Relaxed structures: Cu3Au(111) on HfO2(210) (polar orthorhombic hafnia structure)

The metal film is strained to fit the substrate, and the learned potential PET-MAD placed it. DFT then relaxed the substrate's upper half and the film's two nearest planes, with the rest of the film rigid.

The substrate's slab alone (32 Hf and 64 O atoms), relaxed in r2SCAN+rVV10:
96
Lattice="0 5.0449 0 -22.6341 0 0 0 0 28.3739" pbc="T T F"
O -12.435 0.884 5.508
O -1.118 0.884 5.508
O -18.234 1.157 5.5
O -6.917 1.157 5.5
Hf -16.693 0.134 6.146
Hf -5.376 0.134 6.146
O -15.107 1.349 6.277
O -3.789 1.349 6.277
Hf -22.422 2.067 6.303
Hf -11.105 2.067 6.303
O -20.806 0.938 6.467
O -9.489 0.938 6.467
O -14.992 3.916 6.505
O -3.675 3.916 6.505
O -20.796 3.449 6.583
O -9.479 3.449 6.583
Hf -19.159 2.287 6.874
Hf -7.842 2.287 6.874
O -17.449 3.438 6.861
O -6.132 3.438 6.861
Hf -13.508 0.112 7.008
Hf -2.191 0.112 7.008
O -12.268 3.43 7.223
O -0.951 3.43 7.223
Hf -15.618 2.605 7.928
Hf -4.301 2.605 7.928
O -16.953 0.897 7.959
O -5.636 0.897 7.959
O -11.587 0.979 8.012
O -0.269 0.979 8.012
Hf -21.048 4.888 8.193
Hf -9.731 4.888 8.193
O -19.462 1.214 8.583
O -8.145 1.214 8.583
O -14.121 1.268 8.686
O -2.804 1.268 8.686
O -19.382 3.75 8.79
O -8.065 3.75 8.79
O -14.081 3.77 8.994
O -2.764 3.77 8.994
Hf -12.394 2.526 9.221
Hf -1.077 2.526 9.221
O -21.829 3.243 9.258
O -10.512 3.243 9.258
Hf -17.895 0.004 9.523
Hf -6.578 0.004 9.523
O -16.786 3.215 9.529
O -5.469 3.215 9.529
O -21.295 0.719 10.227
O -9.978 0.719 10.227
Hf -20.141 2.461 10.269
Hf -8.824 2.461 10.269
Hf -14.255 0.076 10.544
Hf -2.938 0.076 10.544
O -16.172 0.732 10.54
O -4.855 0.732 10.54
O -12.593 1.29 10.828
O -1.276 1.29 10.828
O -18.631 1.208 11.026
O -7.314 1.208 11.026
O -12.571 3.833 11.115
O -1.254 3.833 11.115
O -18.556 3.716 11.227
O -7.239 3.716 11.227
Hf -16.948 2.382 11.606
Hf -5.631 2.382 11.606
O -21.064 3.425 11.828
O -9.746 3.425 11.828
O -15.096 3.546 11.771
O -3.779 3.546 11.771
Hf -22.388 0.096 11.896
Hf -11.071 0.096 11.896
O -14.431 0.966 12.557
O -3.114 0.966 12.557
Hf -13.189 2.673 12.795
Hf -1.872 2.673 12.795
O -20.567 0.923 12.906
O -9.25 0.923 12.906
Hf -18.841 4.81 12.918
Hf -7.524 4.81 12.918
O -17.217 0.946 13.217
O -5.9 0.946 13.217
O -11.709 1.417 13.306
O -0.392 1.417 13.306
O -17.191 3.48 13.33
O -5.874 3.48 13.33
O -11.574 3.894 13.53
O -0.257 3.894 13.53
Hf -15.583 4.628 13.467
Hf -4.266 4.628 13.467
Hf -21.313 2.667 13.642
Hf -9.996 2.667 13.642
O -14.25 3.461 14.286
O -2.933 3.461 14.286
O -19.778 3.691 14.293
O -8.461 3.691 14.293

The strained film alone (20 Au and 60 Cu atoms), relaxed in r2SCAN+rVV10:
80
Lattice="0 5.0449 0 -22.6341 0 0 0 0 28.3739" pbc="T T F"
Au -6.356 0.234 16.477
Au -19.936 1.243 16.478
Au -10.883 2.252 16.477
Au -1.829 3.26 16.477
Au -15.409 4.269 16.478
Cu -17.709 0.161 16.597
Cu -13.133 0.714 16.596
Cu -1.764 0.742 16.599
Cu -8.655 1.17 16.597
Cu -4.08 1.723 16.596
Cu -15.344 1.751 16.599
Cu -22.236 2.179 16.597
Cu -17.66 2.732 16.596
Cu -6.291 2.76 16.599
Cu -13.182 3.188 16.597
Cu -8.607 3.74 16.596
Cu -19.871 3.769 16.599
Cu -4.128 4.197 16.597
Cu -22.187 4.749 16.596
Cu -10.817 4.778 16.599
Cu -14.583 0.417 18.724
Au -3.262 0.421 18.745
Cu -21.37 0.926 18.721
Cu -10.06 0.935 18.746
Au -16.842 1.43 18.745
Cu -5.529 1.426 18.724
Cu -12.316 1.935 18.721
Cu -1.007 1.944 18.746
Cu -19.109 2.435 18.724
Au -7.788 2.439 18.745
Cu -3.263 2.944 18.721
Cu -14.587 2.953 18.746
Au -21.369 3.447 18.745
Cu -10.056 3.444 18.724
Cu -16.843 3.953 18.721
Cu -5.533 3.962 18.746
Au -12.315 4.456 18.745
Cu -1.002 4.453 18.724
Cu -19.114 4.971 18.746
Cu -7.79 4.962 18.721
Cu -16.028 0.151 20.906
Cu -4.711 0.151 20.906
Cu -11.501 0.655 20.906
Au -0.184 0.655 20.906
Cu -18.291 1.16 20.906
Cu -6.974 1.16 20.906
Au -13.764 1.664 20.906
Cu -2.447 1.664 20.906
Cu -20.555 2.169 20.906
Cu -9.238 2.169 20.906
Cu -16.028 2.673 20.906
Au -4.711 2.673 20.906
Cu -11.501 3.178 20.906
Cu -0.184 3.178 20.906
Au -18.291 3.682 20.906
Cu -6.974 3.682 20.906
Cu -13.764 4.186 20.906
Cu -2.447 4.187 20.906
Cu -20.555 4.691 20.906
Au -9.238 4.691 20.906
Cu -13.01 0.487 23.051
Cu -1.693 0.487 23.051
Au -19.8 0.991 23.051
Cu -8.483 0.991 23.051
Cu -15.273 1.496 23.051
Cu -3.956 1.496 23.051
Cu -22.064 2 23.051
Au -10.747 2 23.051
Cu -17.537 2.505 23.051
Cu -6.22 2.505 23.051
Cu -13.01 3.009 23.051
Au -1.693 3.009 23.051
Cu -19.8 3.514 23.051
Cu -8.483 3.514 23.051
Au -15.273 4.018 23.051
Cu -3.956 4.018 23.051
Cu -22.064 4.523 23.051
Cu -10.747 4.523 23.051
Cu -17.537 5.027 23.051
Au -6.22 5.027 23.051
